Relaxed structures from a DFT study of these cases:
- P in place of one Ni atom in the top plane of the ferromagnetic Ni(111) surface
- P in place of one Ni atom 2.0 Å below the ferromagnetic Ni(111) surface
- P in place of one Ni atom 4.0 Å below the ferromagnetic Ni(111) surface

They can include metastable forms, forms that only their symmetry keeps from distorting, and reference structures, such as a clean host or a free molecule. Many lattices were held, and may come from another functional. Learned potentials proposed many of the starting structures, and made any amorphous part.

A slab (53 Ni and 1 P atoms, net moment 29.1 μB), relaxed in rev-vdW-DF2 with the first 18 atoms held:
54
Lattice="7.4071 0 0 -3.7035 6.4147 0 0 0 23.6" pbc="T T F"
Ni 0 1.425 5.5
Ni 2.469 1.425 5.5
Ni 4.938 1.425 5.5
Ni -1.234 3.564 5.5
Ni 1.234 3.564 5.5
Ni 3.703 3.564 5.5
Ni -2.469 5.702 5.5
Ni 0 5.702 5.5
Ni 2.469 5.702 5.5
Ni 1.234 0.713 7.516
Ni 3.704 0.713 7.516
Ni 6.172 0.713 7.516
Ni 0 2.851 7.516
Ni 2.469 2.851 7.516
Ni 4.938 2.851 7.516
Ni -1.234 4.989 7.516
Ni 1.234 4.989 7.516
Ni 3.704 4.989 7.516
Ni 0 0.001 9.532
Ni 2.469 0 9.532
Ni 4.938 0.001 9.532
Ni -1.235 2.138 9.532
Ni 1.234 2.138 9.532
Ni 3.704 2.138 9.532
Ni -2.469 4.276 9.532
Ni 0 4.276 9.532
Ni 2.469 4.276 9.526
Ni 0 1.425 11.547
Ni 2.469 1.429 11.548
Ni 4.937 1.425 11.547
Ni -1.235 3.565 11.547
Ni 1.238 3.566 11.547
Ni 3.699 3.566 11.547
Ni -2.472 5.7 11.548
Ni 0.002 5.7 11.548
Ni 2.469 5.697 11.547
Ni 1.243 0.708 13.56
Ni 3.694 0.708 13.56
Ni 6.172 0.716 13.562
Ni -0.003 2.85 13.561
Ni 4.94 2.849 13.562
Ni 2.468 2.852 13.573
Ni -1.235 4.999 13.56
Ni 1.235 4.988 13.573
Ni 3.702 4.988 13.573
P -1.234 2.138 15.443
Ni -0.004 0.014 15.568
Ni 4.942 0.017 15.568
Ni 1.216 2.132 15.568
Ni 3.718 2.133 15.568
Ni -2.456 4.263 15.568
Ni -0.013 4.265 15.568
Ni 2.468 4.276 15.559
Ni -1.235 6.414 15.559

A slab (53 Ni and 1 P atoms, net moment 29.7 μB), relaxed in rev-vdW-DF2 with the first 18 atoms held:
54
Lattice="7.4071 0 0 -3.7035 6.4147 0 0 0 23.6" pbc="T T F"
Ni 0 1.425 5.5
Ni 2.469 1.425 5.5
Ni 4.938 1.425 5.5
Ni -1.234 3.564 5.5
Ni 1.234 3.564 5.5
Ni 3.703 3.564 5.5
Ni -2.469 5.702 5.5
Ni 0 5.702 5.5
Ni 2.469 5.702 5.5
Ni 1.234 0.713 7.516
Ni 3.704 0.713 7.516
Ni 6.172 0.713 7.516
Ni 0 2.851 7.516
Ni 2.469 2.851 7.516
Ni 4.938 2.851 7.516
Ni -1.234 4.989 7.516
Ni 1.234 4.989 7.516
Ni 3.704 4.989 7.516
Ni 2.47 0.002 9.527
Ni 4.94 0.001 9.533
Ni 7.406 0.001 9.533
Ni 1.234 2.138 9.533
Ni 3.705 2.138 9.533
Ni 6.173 2.136 9.533
Ni 0.002 4.275 9.527
Ni 2.469 4.277 9.533
Ni 4.937 4.275 9.527
Ni 2.47 1.428 11.547
Ni -1.234 3.572 11.538
Ni 1.238 3.562 11.547
Ni 3.702 3.562 11.547
Ni -2.461 5.697 11.538
Ni -0.006 5.697 11.538
Ni -0.007 1.421 11.561
Ni 4.947 1.421 11.56
Ni 2.47 5.71 11.56
Ni 1.224 0.713 13.554
Ni 3.718 0.713 13.554
P 6.174 0.713 13.575
Ni -0.004 2.839 13.554
Ni 4.945 2.839 13.554
Ni 2.471 2.85 13.563
Ni -1.233 4.988 13.558
Ni 1.243 4.999 13.554
Ni 3.698 4.999 13.554
Ni 4.956 0.008 15.526
Ni 7.394 0.008 15.526
Ni 6.175 2.119 15.526
Ni -2.464 4.277 15.542
Ni -0.001 4.277 15.542
Ni -1.232 6.41 15.542
Ni 1.243 2.141 15.56
Ni 3.699 2.141 15.56
Ni 2.471 4.268 15.56

A slab (53 Ni and 1 P atoms, net moment 29.8 μB), relaxed in rev-vdW-DF2 with the first 18 atoms held:
54
Lattice="7.4071 0 0 -3.7035 6.4147 0 0 0 23.6" pbc="T T F"
Ni 0 1.425 5.5
Ni 2.469 1.425 5.5
Ni 4.938 1.425 5.5
Ni -1.234 3.564 5.5
Ni 1.234 3.564 5.5
Ni 3.703 3.564 5.5
Ni -2.469 5.702 5.5
Ni 0 5.702 5.5
Ni 2.469 5.702 5.5
Ni 1.234 0.713 7.516
Ni 3.704 0.713 7.516
Ni 6.172 0.713 7.516
Ni 0 2.851 7.516
Ni 2.469 2.851 7.516
Ni 4.938 2.851 7.516
Ni -1.234 4.989 7.516
Ni 1.234 4.989 7.516
Ni 3.704 4.989 7.516
Ni 4.938 0.008 9.542
Ni 1.235 2.14 9.531
Ni 3.711 2.134 9.542
Ni 6.166 2.134 9.542
Ni -2.469 4.285 9.524
Ni 0.002 4.276 9.531
Ni 2.467 4.275 9.531
Ni -3.696 6.41 9.524
Ni -1.242 6.41 9.524
Ni -0.011 1.426 11.542
Ni 2.481 1.426 11.542
P 4.94 1.426 11.544
Ni -1.239 3.553 11.542
Ni 1.235 3.563 11.539
Ni 3.709 3.553 11.542
Ni -2.469 5.702 11.546
Ni 0.007 5.711 11.542
Ni 2.463 5.711 11.542
Ni 3.712 0.716 13.539
Ni 6.167 0.716 13.54
Ni 4.939 2.842 13.539
Ni 1.235 0.711 13.555
Ni 0.008 2.855 13.565
Ni 2.463 2.854 13.565
Ni -1.235 4.989 13.555
Ni 1.235 4.981 13.565
Ni 3.705 4.989 13.555
Ni 4.938 0.002 15.545
Ni 3.706 2.136 15.545
Ni 6.171 2.137 15.545
Ni -2.468 4.277 15.547
Ni -3.702 6.414 15.547
Ni -1.234 6.414 15.547
Ni 1.235 2.134 15.554
Ni -0.003 4.278 15.554
Ni 2.473 4.278 15.554
